Relaxed structures from a DFT study of Sn on Si's site at the C core of the basal 30° Shockley partial in SiC (P63mc)

They can include metastable forms and reference structures, such as a clean host or a free molecule. Learned potentials proposed many of the starting structures, and made any amorphous part.

The defect in the dipole's cell (C448Si447Sn), relaxed in r2SCAN:
896
Lattice="19.1785 -20.1684 -0.681 18.2296 20.1684 0.7312 0 0 12.3107" pbc="T T T"
Si 20.819 -2.199 0.132
C 15.402 -0.329 0.083
C 17.268 -17.957 0.193
Si 20.833 -17.333 0.198
C 20.898 -5.352 0.241
Si 19.107 -4.729 0.227
C 19.054 -2.834 0.156
C 24.433 -2.799 0.184
Si 15.494 -2.219 0.187
Si 26.209 -2.136 0.197
C 15.552 -15.435 0.286
C 20.886 -15.441 0.251
Si 19.112 -14.809 0.261
C 19.14 -12.913 0.291
C 24.496 -12.914 0.317
Si 15.585 -12.289 0.325
Si 20.924 -12.288 0.292
C 15.593 -10.405 0.325
C 20.932 -10.397 0.303
Si 17.37 -9.772 0.302
Si 22.713 -9.76 0.325
C 17.363 -7.88 0.284
C 22.706 -7.859 0.318
Si 15.584 -7.262 0.296
Si 20.919 -7.243 0.284
C 15.564 -5.377 0.268
Si 13.783 -4.759 0.305
Si 24.474 -4.695 0.278
C 13.744 -2.864 0.266
Si 10.277 -2.359 0.297
C 13.806 -12.905 0.364
C 10.257 -10.393 0.426
C 26.287 -10.397 0.386
Si 12.037 -9.777 0.374
C 12.033 -7.895 0.353
Si 10.252 -7.289 0.413
Si 26.285 -7.208 0.393
C 10.249 -5.416 0.413
C 26.281 -5.297 0.359
Si 28.071 -9.763 0.453
C 28.067 -7.852 0.478
Si 8.477 -4.782 0.493
Si 29.895 -4.697 0.544
C 8.485 -2.89 0.533
C 31.673 -5.349 0.597
C 29.939 -2.8 0.604
C 3.216 -2.848 0.666
Si 4.996 -2.229 0.651
Si 31.752 -2.191 0.69
Sn 8.722 0.251 0.652
C 5.075 -0.332 0.751
C 31.879 -0.296 0.837
Si 3.323 0.31 0.778
Si 35.418 0.321 0.839
Si 30.142 0.344 0.91
C 3.424 2.202 0.878
C 30.202 2.242 1.025
Si 7.04 2.836 0.961
Si 33.738 2.845 0.962
C 7.076 4.721 1.005
Si 5.294 5.356 0.969
Si 7.109 7.869 1.044
C 8.865 2.326 1.052
Si 28.48 2.971 1.142
Si 10.701 5.315 1.135
Si 32.017 5.374 1.07
C 10.691 7.225 1.129
C 28.491 4.827 1.163
Si 26.71 5.419 1.241
C 26.709 7.296 1.231
Si 12.474 7.859 1.209
Si 28.488 7.902 1.172
C 12.466 9.758 1.218
Si 24.926 10.396 1.227
C 24.928 12.277 1.221
Si 12.473 12.925 1.249
C 24.999 2.252 1.316
C 12.497 4.689 1.262
C 23.183 4.752 1.322
Si 16.078 5.351 1.329
Si 21.405 5.372 1.343
C 16.053 7.247 1.285
C 21.384 7.264 1.31
Si 17.828 7.876 1.305
Si 23.154 7.895 1.284
C 17.818 9.765 1.293
C 23.149 9.774 1.265
Si 14.249 10.392 1.263
Si 19.596 10.398 1.292
C 14.253 12.293 1.283
C 19.602 12.291 1.299
Si 17.827 12.915 1.308
Si 23.156 12.902 1.269
C 17.851 14.804 1.339
C 23.169 14.782 1.3
Si 16.08 15.439 1.339
Si 21.407 15.427 1.337
Si 25.074 0.353 1.437
C 14.343 2.192 1.423
C 19.708 2.216 1.428
Si 12.525 2.79 1.357
Si 17.92 2.837 1.427
Si 23.224 2.864 1.372
C 17.867 4.726 1.359
C 16.13 17.334 1.401
Si 17.919 17.963 1.418
C 23.344 -0.297 1.526
Si 19.81 0.321 1.534
C 17.998 19.859 1.497
C 18.063 -0.322 1.573
Si 14.457 0.3 1.596
C 19.929 -17.959 1.723
Si 18.165 -17.329 1.74
C 16.396 -2.847 1.727
C 21.731 -2.822 1.694
Si 18.152 -2.21 1.683
Si 23.502 -2.181 1.688
C 12.664 -0.349 1.686
C 18.214 -15.439 1.794
Si 16.445 -14.805 1.824
Si 21.788 -14.812 1.801
C 21.816 -12.913 1.83
Si 18.251 -12.29 1.835
C 18.26 -10.401 1.84
Si 20.039 -9.767 1.839
C 14.696 -7.882 1.845
C 20.031 -7.871 1.824
Si 18.249 -7.253 1.815
C 18.227 -5.365 1.778
C 23.582 -5.333 1.819
Si 16.443 -4.74 1.789
Si 21.783 -4.717 1.774
C 27.207 -2.72 1.816
Si 12.831 -2.234 1.798
C 16.471 -12.913 1.855
Si 12.924 -12.277 1.913
Si 23.603 -12.287 1.854
C 12.928 -10.4 1.905
C 23.609 -10.391 1.871
Si 14.703 -9.773 1.866
Si 25.393 -9.755 1.916
C 25.388 -7.844 1.921
Si 12.914 -7.269 1.88
Si 23.598 -7.228 1.862
C 12.896 -5.382 1.861
Si 11.115 -4.764 1.936
Si 27.191 -4.653 1.904
C 11.069 -2.835 1.936
Si 9.364 -9.777 1.973
C 9.362 -7.902 1.958
Si 7.589 -7.279 2.019
Si 28.966 -7.221 2.035
C 7.596 -5.402 2.043
C 28.975 -5.316 2.052
Si 5.831 -4.761 2.105
Si 7.641 -2.283 2.149
Si 29.051 -2.158 2.144
Si 32.581 -4.721 2.16
C 5.86 -2.872 2.168
C 32.631 -2.824 2.228
Si 2.344 -2.21 2.217
Si 34.43 -2.201 2.267
C 2.415 -0.314 2.296
Si 0.663 0.318 2.317
Si 5.979 0.29 2.313
Si 27.635 0.55 2.347
C 7.708 -0.418 2.373
C 34.518 -0.306 2.366
Si 32.761 0.33 2.402
Si 4.337 2.826 2.437
C 29.274 -0.293 2.455
C 6.118 2.183 2.456
C 32.844 2.22 2.496
C 4.389 4.72 2.492
Si 31.092 2.861 2.566
C 31.125 4.75 2.615
Si 7.999 5.329 2.571
C 8.006 7.236 2.59
C 27.62 2.369 2.705
Si 9.787 2.788 2.662
C 9.799 4.69 2.655
Si 29.37 5.418 2.694
C 29.377 7.294 2.703
Si 9.794 7.859 2.659
C 9.787 9.763 2.682
Si 11.57 10.397 2.747
Si 25.852 2.918 2.825
C 25.828 4.79 2.798
Si 13.396 5.333 2.804
Si 24.055 5.396 2.845
C 13.376 7.235 2.764
C 24.043 7.281 2.821
Si 15.155 7.868 2.812
Si 20.494 7.883 2.846
Si 25.818 7.901 2.777
C 15.144 9.761 2.808
C 20.485 9.769 2.83
C 25.815 9.775 2.758
Si 16.926 10.395 2.829
Si 22.261 10.4 2.809
C 11.57 12.304 2.773
C 16.931 12.291 2.843
C 22.266 12.286 2.811
Si 15.153 12.917 2.831
Si 20.494 12.913 2.839
C 11.605 2.148 2.901
C 22.358 2.23 2.93
C 15.192 4.715 2.869
C 20.528 4.736 2.894
Si 18.746 5.361 2.89
C 18.721 7.255 2.851
C 15.177 14.809 2.862
C 20.514 14.799 2.87
Si 18.747 15.435 2.888
C 18.792 17.329 2.946
C 26.055 -0.247 2.99
Si 22.448 0.335 3.046
C 17.04 2.206 2.975
Si 15.242 2.825 2.95
Si 20.579 2.847 2.952
C 15.406 -0.334 3.127
C 20.702 -0.311 3.092
Si 17.153 0.311 3.086
C 19.052 -2.834 3.236
Si 20.817 -2.199 3.212
C 17.268 -17.956 3.27
Si 20.831 -17.331 3.275
C 20.884 -15.44 3.329
Si 19.111 -14.808 3.339
C 15.564 -5.377 3.342
C 20.897 -5.353 3.32
Si 19.106 -4.729 3.306
C 13.745 -2.868 3.324
C 24.449 -2.786 3.261
Si 15.494 -2.223 3.253
Si 26.237 -2.117 3.28
Si 11.785 0.262 3.289
C 15.552 -15.434 3.363
C 13.806 -12.905 3.441
C 19.139 -12.913 3.369
C 24.498 -12.919 3.394
Si 15.585 -12.289 3.401
Si 20.924 -12.288 3.37
C 15.593 -10.404 3.399
C 20.932 -10.397 3.381
Si 12.037 -9.777 3.45
Si 17.369 -9.772 3.379
Si 22.713 -9.761 3.403
C 12.034 -7.896 3.43
C 17.363 -7.88 3.359
C 22.706 -7.86 3.396
Si 15.584 -7.262 3.374
Si 20.918 -7.243 3.362
C 26.283 -5.297 3.435
Si 13.784 -4.759 3.378
Si 24.48 -4.688 3.355
C 10.257 -10.392 3.503
C 26.287 -10.398 3.465
Si 28.071 -9.763 3.531
Si 10.254 -7.292 3.482
Si 26.285 -7.208 3.47
C 10.25 -5.423 3.485
C 28.067 -7.851 3.556
Si 8.478 -4.803 3.586
Si 29.893 -4.698 3.626
Si 10.225 -2.32 3.588
C 31.672 -5.349 3.675
C 8.477 -2.936 3.656
C 3.212 -2.848 3.741
C 29.935 -2.802 3.694
Si 4.988 -2.223 3.726
Si 31.747 -2.186 3.775
C 5.049 -0.326 3.818
Si 3.309 0.314 3.848
C 31.859 -0.293 3.933
Si 8.572 0.26 3.901
Si 35.42 0.321 3.916
Si 30.101 0.352 4.005
C 3.421 2.205 3.954
Si 7.032 2.808 4.036
Si 33.738 2.846 4.039
Si 5.297 5.348 4.048
C 8.81 2.145 4.106
C 30.204 2.24 4.11
C 7.08 4.702 4.083
Si 32.018 5.374 4.147
Si 7.109 7.867 4.123
C 10.21 -0.508 4.156
Si 28.474 2.927 4.229
C 28.486 4.802 4.245
Si 10.705 5.32 4.214
C 10.694 7.228 4.21
Si 28.487 7.905 4.25
C 12.505 4.695 4.336
Si 26.712 5.414 4.319
C 26.71 7.293 4.309
Si 12.476 7.86 4.288
C 12.466 9.759 4.296
C 23.149 9.774 4.343
Si 14.25 10.393 4.34
Si 24.926 10.397 4.303
C 24.928 12.278 4.297
Si 12.472 12.925 4.327
Si 23.157 12.904 4.345
C 24.999 2.261 4.39
Si 12.54 2.801 4.429
Si 23.225 2.866 4.447
C 17.866 4.725 4.437
C 23.183 4.753 4.399
Si 16.077 5.349 4.407
Si 21.405 5.373 4.42
C 16.052 7.246 4.363
C 21.384 7.264 4.387
Si 17.828 7.876 4.383
Si 23.154 7.895 4.362
C 17.818 9.765 4.371
Si 19.596 10.398 4.37
C 14.253 12.293 4.36
C 19.602 12.291 4.378
Si 17.827 12.915 4.386
C 17.851 14.804 4.418
C 23.17 14.786 4.375
Si 16.08 15.438 4.417
Si 21.406 15.428 4.413
Si 25.114 0.37 4.497
C 14.36 2.193 4.495
C 19.706 2.215 4.506
Si 17.918 2.835 4.505
C 16.13 17.333 4.478
Si 17.919 17.963 4.496
C 23.365 -0.288 4.586
Si 19.8 0.32 4.613
C 17.999 19.859 4.576
C 12.847 -0.366 4.74
C 18.045 -0.32 4.652
Si 14.538 0.298 4.657
C 19.929 -17.959 4.801
Si 18.164 -17.329 4.819
C 16.386 -2.844 4.805
C 21.736 -2.82 4.768
Si 18.146 -2.209 4.761
Si 23.507 -2.173 4.761
C 18.214 -15.439 4.873
Si 16.445 -14.805 4.902
Si 21.787 -14.81 4.879
C 16.47 -12.912 4.932
C 21.816 -12.912 4.908
Si 18.251 -12.289 4.913
Si 23.605 -12.292 4.932
C 18.259 -10.401 4.917
C 23.609 -10.394 4.949
Si 14.708 -9.779 4.943
Si 20.038 -9.767 4.917
C 14.707 -7.895 4.922
C 20.03 -7.871 4.902
Si 18.247 -7.253 4.893
Si 23.598 -7.228 4.938
C 12.929 -5.422 4.938
C 18.224 -5.364 4.856
C 23.584 -5.333 4.893
Si 16.438 -4.739 4.867
Si 21.785 -4.716 4.851
C 27.198 -2.73 4.897
Si 12.875 -2.262 4.872
Si 12.924 -12.276 4.99
C 12.929 -10.399 4.982
Si 25.393 -9.756 4.994
C 9.364 -7.896 5.036
C 25.388 -7.844 4.999
Si 12.931 -7.289 4.957
Si 11.155 -4.841 5.01
Si 27.189 -4.656 4.982
C 11.169 -3.011 5.007
Si 9.366 -9.775 5.051
Si 7.586 -7.285 5.099
Si 28.965 -7.222 5.113
C 7.587 -5.414 5.124
C 28.973 -5.319 5.13
Si 5.827 -4.76 5.183
Si 32.582 -4.722 5.237
C 5.84 -2.872 5.245
Si 7.6 -2.256 5.206
Si 29.022 -2.147 5.223
C 32.635 -2.827 5.303
Si 2.348 -2.21 5.296
Si 34.431 -2.201 5.343
C 7.605 -0.361 5.339
C 2.423 -0.314 5.379
C 34.524 -0.306 5.441
Si 0.665 0.318 5.398
Si 5.918 0.302 5.385
C 29.161 -0.262 5.516
Si 32.772 0.331 5.471
C 6.097 2.189 5.536
Si 4.329 2.833 5.517
C 32.848 2.221 5.574
Si 31.096 2.863 5.64
C 4.386 4.722 5.57
Si 8.003 5.314 5.644
Si 9.8 2.744 5.703
C 9.799 4.659 5.713
C 31.127 4.751 5.691
C 8.009 7.226 5.667
Si 9.793 7.857 5.737
C 27.591 2.373 5.778
Si 29.372 5.42 5.763
C 13.376 7.232 5.842
C 29.378 7.295 5.777
C 9.786 9.761 5.761
C 25.816 9.776 5.835
Si 11.57 10.396 5.825
C 10.246 -0.518 5.903
Si 25.838 2.928 5.9
C 15.192 4.714 5.95
C 25.822 4.797 5.877
Si 13.396 5.329 5.884
Si 24.051 5.399 5.923
C 18.722 7.255 5.928
C 24.042 7.283 5.898
Si 15.155 7.867 5.89
Si 20.494 7.883 5.924
Si 25.818 7.902 5.853
C 15.144 9.76 5.885
C 20.486 9.769 5.907
Si 16.926 10.394 5.907
Si 22.262 10.4 5.887
C 11.569 12.303 5.851
C 16.931 12.291 5.92
C 22.267 12.288 5.888
Si 15.153 12.916 5.909
Si 20.494 12.913 5.917
C 15.178 14.807 5.94
C 20.515 14.8 5.948
C 25.948 -0.284 6.046
C 11.64 2.155 5.958
C 22.362 2.23 6.007
Si 15.239 2.823 6.03
Si 20.581 2.847 6.029
C 20.53 4.735 5.971
Si 18.748 5.361 5.967
Si 18.748 15.435 5.966
C 18.793 17.33 6.025
Si 22.46 0.335 6.113
Si 27.59 0.554 6.142
C 17.039 2.206 6.057
C 15.4 -0.331 6.234
C 20.711 -0.311 6.163
Si 11.873 0.263 6.194
Si 17.15 0.311 6.182
C 17.267 -17.957 6.349
C 19.055 -2.834 6.31
C 24.433 -2.799 6.34
Si 15.495 -2.22 6.341
Si 20.82 -2.199 6.286
Si 20.832 -17.332 6.355
C 15.551 -15.434 6.441
C 20.886 -15.441 6.407
Si 19.112 -14.808 6.417
C 19.14 -12.913 6.447
Si 20.925 -12.289 6.448
C 17.363 -7.88 6.439
Si 20.919 -7.243 6.439
C 15.565 -5.378 6.423
C 20.898 -5.353 6.396
Si 19.107 -4.729 6.382
Si 24.474 -4.694 6.433
C 13.747 -2.866 6.42
Si 26.209 -2.136 6.352
C 13.805 -12.905 6.519
C 24.501 -12.925 6.472
Si 15.584 -12.289 6.48
C 15.593 -10.405 6.479
C 20.932 -10.397 6.459
C 26.287 -10.4 6.542
Si 12.037 -9.778 6.529
Si 17.369 -9.773 6.457
Si 22.713 -9.761 6.48
C 12.034 -7.897 6.508
C 22.706 -7.86 6.473
Si 15.584 -7.263 6.452
Si 26.284 -7.208 6.548
C 26.281 -5.297 6.514
Si 13.785 -4.759 6.46
Si 10.252 -2.326 6.482
C 10.258 -10.394 6.58
Si 28.07 -9.763 6.608
C 28.066 -7.851 6.634
Si 10.253 -7.292 6.567
C 10.25 -5.422 6.567
Si 8.479 -4.794 6.647
Si 29.895 -4.697 6.699
C 8.489 -2.917 6.689
C 31.673 -5.349 6.753
C 3.215 -2.846 6.822
C 29.939 -2.8 6.759
Si 4.993 -2.224 6.808
Si 31.752 -2.191 6.845
Si 8.668 0.245 6.762
C 5.063 -0.33 6.914
Si 3.316 0.311 6.939
C 31.879 -0.296 6.992
Si 35.415 0.321 6.994
C 3.422 2.202 7.035
Si 30.142 0.344 7.066
Si 7.051 2.786 7.104
Si 33.738 2.846 7.118
Si 5.303 5.338 7.124
C 8.851 2.115 7.161
C 30.202 2.242 7.181
C 7.091 4.686 7.159
Si 32.017 5.374 7.225
Si 7.112 7.863 7.199
Si 28.48 2.971 7.297
C 28.491 4.827 7.318
Si 10.699 5.299 7.286
C 10.691 7.215 7.284
Si 28.488 7.902 7.327
C 12.5 4.686 7.417
Si 26.71 5.419 7.396
C 16.054 7.247 7.44
C 26.708 7.296 7.387
Si 12.474 7.856 7.364
Si 23.154 7.894 7.44
C 12.465 9.756 7.373
C 17.818 9.765 7.448
C 23.149 9.773 7.421
Si 14.249 10.391 7.418
Si 19.596 10.398 7.448
Si 24.925 10.395 7.382
C 14.253 12.292 7.438
C 24.926 12.274 7.376
Si 12.472 12.925 7.404
Si 23.157 12.905 7.424
C 24.999 2.252 7.471
Si 12.528 2.787 7.51
Si 23.224 2.864 7.527
C 17.868 4.726 7.514
C 23.183 4.752 7.478
Si 16.08 5.351 7.484
Si 21.405 5.372 7.498
C 21.384 7.263 7.465
Si 17.829 7.876 7.46
C 19.602 12.291 7.455
Si 17.826 12.914 7.464
C 17.85 14.804 7.495
C 23.171 14.788 7.455
Si 16.079 15.438 7.494
Si 21.407 15.429 7.492
Si 25.074 0.353 7.592
C 14.346 2.189 7.577
C 19.709 2.216 7.583
Si 17.921 2.837 7.581
C 16.129 17.334 7.556
Si 17.917 17.963 7.573
C 18.066 -0.322 7.724
C 23.344 -0.297 7.681
Si 14.462 0.297 7.747
Si 19.812 0.321 7.687
C 17.993 19.859 7.653
C 21.731 -2.822 7.849
Si 18.154 -2.21 7.837
Si 23.502 -2.181 7.844
C 12.677 -0.357 7.833
C 19.928 -17.959 7.879
Si 18.164 -17.328 7.896
C 18.214 -15.439 7.95
C 18.228 -5.365 7.933
Si 16.444 -4.741 7.943
Si 21.783 -4.717 7.93
C 16.399 -2.848 7.88
Si 12.835 -2.241 7.95
Si 16.445 -14.805 7.98
Si 21.792 -14.815 7.955
C 16.471 -12.913 8.01
C 21.818 -12.916 7.985
Si 18.251 -12.29 7.99
Si 23.606 -12.293 8.008
C 18.26 -10.402 7.995
C 23.609 -10.395 8.026
Si 14.703 -9.774 8.021
Si 20.039 -9.767 7.994
C 14.697 -7.884 8
C 20.031 -7.872 7.98
Si 12.916 -7.272 8.035
Si 18.249 -7.253 7.971
Si 23.597 -7.228 8.017
C 12.899 -5.387 8.015
C 23.582 -5.333 7.974
C 27.207 -2.72 7.971
Si 12.924 -12.277 8.068
C 12.929 -10.401 8.06
Si 9.364 -9.78 8.127
Si 25.393 -9.757 8.071
C 9.361 -7.907 8.111
C 25.387 -7.845 8.076
Si 11.118 -4.772 8.087
Si 27.191 -4.652 8.059
C 11.077 -2.849 8.085
Si 7.588 -7.284 8.174
Si 28.965 -7.221 8.19
C 7.595 -5.411 8.195
C 28.975 -5.316 8.207
Si 5.837 -4.755 8.259
Si 32.58 -4.721 8.315
C 5.874 -2.861 8.319
Si 7.666 -2.269 8.267
Si 29.051 -2.158 8.299
C 7.829 -0.376 8.342
C 32.63 -2.824 8.383
Si 2.341 -2.21 8.372
Si 34.429 -2.201 8.422
C 2.406 -0.315 8.45
Si 6.022 0.281 8.439
C 34.517 -0.306 8.522
Si 0.658 0.319 8.473
Si 27.635 0.55 8.503
C 29.274 -0.292 8.61
Si 32.76 0.33 8.558
C 6.128 2.171 8.611
Si 4.344 2.818 8.592
C 4.395 4.712 8.647
C 32.844 2.22 8.652
Si 31.092 2.861 8.722
Si 8.003 5.31 8.722
C 8.009 7.224 8.744
Si 9.787 2.725 8.791
C 9.794 4.647 8.79
C 31.125 4.75 8.77
Si 29.37 5.418 8.85
Si 9.793 7.856 8.81
C 9.786 9.761 8.836
C 27.62 2.369 8.861
C 13.377 7.233 8.918
C 29.377 7.294 8.858
Si 25.817 7.901 8.932
C 25.815 9.774 8.913
Si 11.569 10.396 8.902
C 11.569 12.303 8.928
Si 25.852 2.917 8.98
C 15.194 4.715 9.023
C 20.528 4.736 9.049
C 25.828 4.79 8.953
Si 13.399 5.331 8.957
Si 18.747 5.361 9.046
Si 24.055 5.396 9
C 18.722 7.255 9.006
C 24.043 7.28 8.976
Si 15.156 7.867 8.967
Si 20.494 7.883 9.002
C 15.144 9.76 8.963
C 20.485 9.769 8.985
Si 16.926 10.394 8.985
Si 22.262 10.4 8.964
C 16.931 12.291 8.998
C 22.266 12.287 8.965
Si 15.152 12.916 8.986
Si 20.494 12.913 8.994
C 15.177 14.808 9.018
C 20.514 14.799 9.025
Si 18.746 15.435 9.043
C 26.055 -0.247 9.146
C 11.615 2.133 9.05
C 17.043 2.206 9.129
C 22.358 2.23 9.085
Si 15.244 2.825 9.104
Si 20.579 2.847 9.108
C 18.79 17.329 9.101
C 20.702 -0.311 9.247
Si 17.161 0.311 9.238
Si 22.448 0.335 9.201
C 15.421 -0.335 9.274
C 17.268 -17.957 9.426
Si 20.835 -17.333 9.43
C 19.052 -2.834 9.392
C 24.449 -2.786 9.416
Si 15.5 -2.224 9.405
Si 20.817 -2.199 9.367
Si 26.237 -2.117 9.436
Si 11.814 0.247 9.426
C 15.552 -15.434 9.518
C 20.887 -15.442 9.484
Si 19.112 -14.809 9.494
C 19.14 -12.913 9.524
C 24.5 -12.922 9.55
Si 20.925 -12.289 9.525
C 20.932 -10.398 9.536
Si 17.37 -9.773 9.534
C 17.364 -7.881 9.515
Si 15.585 -7.264 9.529
Si 20.918 -7.243 9.517
C 15.567 -5.379 9.497
C 20.897 -5.353 9.476
Si 13.788 -4.764 9.532
Si 19.106 -4.729 9.461
Si 24.48 -4.688 9.51
C 13.753 -2.873 9.474
C 13.806 -12.905 9.596
Si 15.585 -12.289 9.556
C 15.593 -10.406 9.554
C 26.287 -10.399 9.619
Si 12.038 -9.779 9.605
Si 22.713 -9.761 9.557
C 12.035 -7.899 9.585
C 22.706 -7.86 9.551
Si 10.253 -7.3 9.634
Si 26.285 -7.208 9.625
C 10.249 -5.435 9.634
C 26.283 -5.297 9.59
C 10.257 -10.392 9.659
Si 28.07 -9.763 9.685
C 28.067 -7.852 9.71
Si 8.479 -4.809 9.73
Si 10.239 -2.346 9.721
C 31.672 -5.349 9.831
Si 29.893 -4.698 9.782
C 8.482 -2.943 9.786
C 29.935 -2.802 9.849
C 3.213 -2.848 9.892
Si 4.991 -2.227 9.874
Si 31.747 -2.186 9.93
C 5.056 -0.33 9.942
Si 8.608 0.239 9.967
Si 3.314 0.311 9.988
C 31.859 -0.293 10.089
Si 35.419 0.321 10.072
C 3.427 2.202 10.11
Si 30.101 0.353 10.161
Si 7.044 2.797 10.19
Si 33.738 2.846 10.195
C 7.086 4.694 10.239
Si 5.301 5.343 10.203
C 10.25 -0.537 10.274
C 8.823 2.128 10.264
C 30.204 2.24 10.265
Si 32.018 5.374 10.302
Si 7.111 7.866 10.276
Si 28.474 2.928 10.384
C 28.486 4.802 10.4
Si 10.707 5.314 10.352
C 10.694 7.224 10.356
Si 12.476 7.859 10.44
Si 28.487 7.904 10.405
C 24.999 2.261 10.545
C 12.506 4.69 10.487
Si 26.712 5.414 10.474
C 16.052 7.246 10.518
C 21.384 7.264 10.543
C 26.71 7.293 10.464
Si 17.828 7.876 10.538
Si 23.154 7.895 10.517
C 12.466 9.758 10.45
C 17.818 9.765 10.526
C 23.149 9.774 10.498
Si 14.25 10.392 10.495
Si 19.596 10.398 10.525
Si 24.926 10.397 10.459
C 14.253 12.293 10.516
C 19.602 12.291 10.533
C 24.928 12.278 10.453
Si 12.472 12.925 10.482
Si 17.827 12.914 10.542
Si 23.157 12.904 10.498
C 23.17 14.785 10.526
C 14.365 2.193 10.648
Si 12.542 2.795 10.579
Si 23.225 2.866 10.602
C 17.866 4.725 10.593
C 23.182 4.753 10.555
Si 16.077 5.349 10.562
Si 21.405 5.372 10.575
C 17.851 14.804 10.573
Si 16.08 15.438 10.572
Si 21.407 15.428 10.566
C 16.13 17.333 10.633
C 23.364 -0.288 10.742
Si 25.114 0.37 10.653
C 19.706 2.215 10.662
Si 17.918 2.835 10.661
Si 17.919 17.963 10.651
C 17.998 19.858 10.732
C 18.046 -0.32 10.808
Si 14.562 0.299 10.803
Si 19.801 0.32 10.769
C 21.735 -2.819 10.924
Si 18.146 -2.209 10.917
Si 23.507 -2.173 10.916
C 12.884 -0.368 10.874
C 19.932 -17.96 10.956
Si 18.166 -17.33 10.973
C 18.215 -15.44 11.027
Si 21.789 -14.811 11.033
Si 18.247 -7.253 11.049
C 18.224 -5.364 11.012
C 23.583 -5.333 11.049
Si 16.438 -4.739 11.022
Si 21.785 -4.715 11.006
C 16.386 -2.843 10.961
Si 12.883 -2.268 11.018
Si 16.445 -14.806 11.058
C 16.47 -12.913 11.088
C 21.816 -12.913 11.063
Si 12.925 -12.276 11.146
Si 18.251 -12.29 11.068
Si 23.604 -12.288 11.085
C 12.929 -10.399 11.138
C 18.259 -10.402 11.073
C 23.609 -10.392 11.103
Si 14.709 -9.78 11.099
Si 20.038 -9.767 11.072
Si 25.393 -9.755 11.148
C 14.709 -7.898 11.078
C 20.03 -7.871 11.057
Si 12.934 -7.295 11.112
Si 23.598 -7.228 11.093
C 12.936 -5.431 11.093
Si 27.189 -4.656 11.137
C 11.184 -3.046 11.137
C 27.198 -2.73 11.052
Si 9.365 -9.775 11.207
C 9.365 -7.896 11.192
C 25.388 -7.844 11.153
Si 11.161 -4.863 11.155
Si 7.588 -7.282 11.255
Si 28.965 -7.222 11.268
C 7.589 -5.409 11.278
C 28.973 -5.319 11.286
Si 5.821 -4.769 11.337
Si 7.589 -2.286 11.324
C 7.56 -0.425 11.321
Si 32.582 -4.722 11.392
C 5.831 -2.889 11.395
Si 2.351 -2.211 11.45
Si 29.022 -2.147 11.378
C 32.636 -2.827 11.459
Si 34.432 -2.201 11.499
C 2.432 -0.315 11.528
Si 5.917 0.292 11.508
C 34.525 -0.306 11.597
Si 0.67 0.317 11.551
Si 32.772 0.331 11.627
C 29.161 -0.262 11.671
C 6.113 2.184 11.695
C 32.848 2.221 11.729
Si 4.337 2.829 11.672
C 4.389 4.721 11.725
Si 31.096 2.863 11.796
C 31.127 4.751 11.847
Si 8.002 5.325 11.798
C 8.008 7.233 11.821
C 10.381 -0.605 11.923
C 27.591 2.373 11.934
Si 9.815 2.792 11.858
C 9.807 4.69 11.858
Si 29.372 5.42 11.919
C 29.378 7.295 11.932
Si 9.794 7.857 11.888
C 9.787 9.761 11.914
C 25.822 4.797 12.033
Si 13.394 5.328 12.038
C 13.374 7.232 11.997
Si 15.154 7.866 12.045
Si 25.818 7.902 12.009
C 15.144 9.76 12.041
C 25.816 9.776 11.99
Si 11.57 10.397 11.98
Si 22.262 10.4 12.042
C 11.569 12.303 12.006
C 22.267 12.288 12.043
C 11.644 2.154 12.112
Si 25.838 2.928 12.055
C 15.191 4.714 12.105
C 20.529 4.735 12.126
Si 18.747 5.36 12.123
Si 24.051 5.4 12.078
C 18.722 7.255 12.084
C 24.042 7.283 12.054
Si 20.494 7.883 12.079
C 20.486 9.769 12.063
Si 16.926 10.394 12.062
C 16.931 12.29 12.075
Si 15.153 12.916 12.064
Si 20.495 12.913 12.072
C 15.178 14.808 12.095
C 20.516 14.8 12.103
Si 18.748 15.435 12.121
C 25.948 -0.284 12.202
C 17.039 2.207 12.213
C 22.362 2.23 12.163
Si 15.239 2.824 12.186
Si 20.58 2.847 12.185
C 18.795 17.33 12.179
C 20.71 -0.311 12.32
Si 11.919 0.259 12.327
Si 17.151 0.312 12.34
Si 22.459 0.335 12.269
Si 27.59 0.554 12.297
